Relaxed crystal structures

Ni4GeB (Pnma), relaxed in r2SCAN:
{"group": "Pnma", "cell": {"a": 6.053, "b": 2.883, "c": 14.013}, "sites": [["Ni", "4c", 0.0068, 0.25, 0.0658], ["Ni", "4c", 0.3566, 0.25, 0.9607], ["Ni", "4c", 0.3726, 0.25, 0.1451], ["Ni", "4c", 0.4409, 0.25, 0.7078], ["Ge", "4c", 0.2448, 0.25, 0.3158], ["B", "4c", 0.2546, 0.25, 0.5567]]}

Co4GeB (Pnma), no spin, relaxed in r2SCAN:
{"group": "Pnma", "cell": {"a": 6.09, "b": 2.656, "c": 14.663}, "sites": [["Co", "4c", 0.0145, 0.25, 0.0662], ["Co", "4c", 0.3558, 0.25, 0.961], ["Co", "4c", 0.3756, 0.25, 0.148], ["Co", "4c", 0.4342, 0.25, 0.7094], ["Ge", "4c", 0.2493, 0.25, 0.3189], ["B", "4c", 0.2373, 0.25, 0.5576]]}

Ni4GeSi (P21/m), relaxed in r2SCAN:
{"group": "P2_1/m", "cell": {"a": 5.035, "b": 3.73, "c": 7.103, "beta": 89.53}, "sites": [["Ni", "2e", 0.0471, 0.25, 0.2135], ["Ni", "2e", 0.5393, 0.25, 0.302], ["Ni", "2e", 0.1681, 0.25, 0.5574], ["Ni", "2e", 0.6715, 0.25, 0.9347], ["Si", "2e", 0.7144, 0.25, 0.6124], ["Ge", "2e", 0.211, 0.25, 0.8851]]}

Ni4GeAs (P21/m), relaxed in r2SCAN:
{"group": "P2_1/m", "cell": {"a": 5.832, "b": 3.593, "c": 6.949, "beta": 87.6}, "sites": [["Ni", "2e", 0.0269, 0.25, 0.1726], ["Ni", "2e", 0.5518, 0.25, 0.3298], ["Ni", "2e", 0.1377, 0.25, 0.5577], ["Ni", "2e", 0.6425, 0.25, 0.941], ["As", "2e", 0.741, 0.25, 0.6277], ["Ge", "2e", 0.2458, 0.25, 0.8725]]}

Ni4SnGe (P21/m), relaxed in r2SCAN:
{"group": "P2_1/m", "cell": {"a": 5.316, "b": 3.755, "c": 7.638, "beta": 95.62}, "sites": [["Ni", "2e", 0.0622, 0.25, 0.1878], ["Ni", "2e", 0.5861, 0.25, 0.2605], ["Ni", "2e", 0.1497, 0.25, 0.5777], ["Ni", "2e", 0.6576, 0.25, 0.9388], ["Sn", "2e", 0.6852, 0.25, 0.6109], ["Ge", "2e", 0.2083, 0.25, 0.8914]]}

Ni4GeAs (Pnma), relaxed in r2SCAN:
{"group": "Pnma", "cell": {"a": 6.273, "b": 3.051, "c": 14.97}, "sites": [["Ni", "4c", 0.0337, 0.25, 0.2086], ["Ni", "4c", 0.0395, 0.25, 0.9307], ["Ni", "4c", 0.1153, 0.25, 0.4366], ["Ni", "4c", 0.1389, 0.25, 0.6648], ["Ge", "4c", 0.274, 0.25, 0.8104], ["As", "4c", 0.2455, 0.25, 0.0583]]}

NiCu4Ge (P21/m), relaxed in r2SCAN:
{"group": "P2_1/m", "cell": {"a": 5.013, "b": 4.134, "c": 7.721, "beta": 118.67}, "sites": [["Cu", "2e", 0.1732, 0.25, 0.2315], ["Cu", "2e", 0.6717, 0.25, 0.2339], ["Cu", "2e", 0.1739, 0.25, 0.5632], ["Cu", "2e", 0.6649, 0.25, 0.5592], ["Ge", "2e", 0.1709, 0.25, 0.8945], ["Ni", "2e", 0.6764, 0.25, 0.9009]]}

CoCu4Ge (P21/m), relaxed in r2SCAN:
{"group": "P2_1/m", "cell": {"a": 4.986, "b": 4.122, "c": 7.898, "beta": 119.29}, "sites": [["Cu", "2e", 0.1831, 0.25, 0.2383], ["Cu", "2e", 0.6752, 0.25, 0.2356], ["Cu", "2e", 0.1828, 0.25, 0.5659], ["Cu", "2e", 0.6719, 0.25, 0.5581], ["Ge", "2e", 0.18, 0.25, 0.8906], ["Co", "2e", 0.7003, 0.25, 0.9079]]}

CoCu4Ge (P21/m), no spin, relaxed in r2SCAN:
{"group": "P2_1/m", "cell": {"a": 4.961, "b": 4.102, "c": 7.702, "beta": 117.34}, "sites": [["Cu", "2e", 0.1722, 0.25, 0.2349], ["Cu", "2e", 0.6689, 0.25, 0.238], ["Cu", "2e", 0.1724, 0.25, 0.5654], ["Cu", "2e", 0.6632, 0.25, 0.5616], ["Ge", "2e", 0.1742, 0.25, 0.8975], ["Co", "2e", 0.6824, 0.25, 0.9084]]}

Ni4SnGe (Pmn21), relaxed in r2SCAN:
{"group": "Pmn2_1", "cell": {"a": 3.888, "b": 5.266, "c": 7.407}, "sites": [["Ni", "2a", 0, 0.8113, 0.215], ["Ni", "2a", 0, 0.2875, 0.2713], ["Ni", "2a", 0, 0.9547, 0.5524], ["Ni", "2a", 0, 0.3681, 0.9218], ["Sn", "2a", 0, 0.4657, 0.5935], ["Ge", "2a", 0, 0.9343, 0.8802]]}

NiCu4Ge (P4/nmm), relaxed in r2SCAN:
{"group": "P4/nmm", "origin": 2, "cell": {"a": 3.656, "c": 10.559}, "sites": [["Ni", "2a", 0.75, 0.25, 0], ["Ge", "2c", 0.25, 0.25, 0.154], ["Cu", "2c", 0.25, 0.25, 0.8316], ["Cu", "4f", 0.75, 0.25, 0.3346], ["Cu", "2c", 0.25, 0.25, 0.5032]]}

NiCu4Ge (P-3m1), relaxed in r2SCAN:
{"group": "P-3m1", "cell": {"a": 4.037, "c": 9.989}, "sites": [["Cu", "1a", 0, 0, 0], ["Ni", "2d", "1/3", "2/3", 0.0932], ["Ge", "2d", "1/3", "2/3", 0.8468], ["Cu", "2c", 0, 0, 0.2511], ["Cu", "2d", "1/3", "2/3", 0.3451], ["Cu", "2d", "1/3", "2/3", 0.5901], ["Cu", "1b", 0, 0, 0.5]]}
